Relaxed surfaces of SrHfN2 (P4/nmm)

Miller indices refer to the conventional cell with roughly a = 4.1 Å, c = 7.9 Å. A slab's termination, or an adsorbate's site, needn't be the most stable one. Unless it was free, the lattice is the bulk crystal's, which may come from another functional.

A (001) slab (4 Hf, 8 N and 4 Sr atoms), relaxed in r2SCAN:
16
Lattice="4.0269 0 0 0 4.0269 0 0 0 29.491" pbc="T T F"
Sr 1.007 1.007 7.673
N 3.02 3.02 7.888
Hf 3.02 3.02 9.869
N 3.02 1.007 10.635
N 1.007 3.02 10.635
Hf 1.007 1.007 11.399
N 1.007 1.007 13.389
Sr 3.02 3.02 13.572
Sr 1.007 1.007 15.919
N 3.02 3.02 16.102
Hf 3.02 3.02 18.092
N 3.02 1.007 18.856
N 1.007 3.02 18.856
Hf 1.007 1.007 19.622
N 1.007 1.007 21.603
Sr 3.02 3.02 21.818
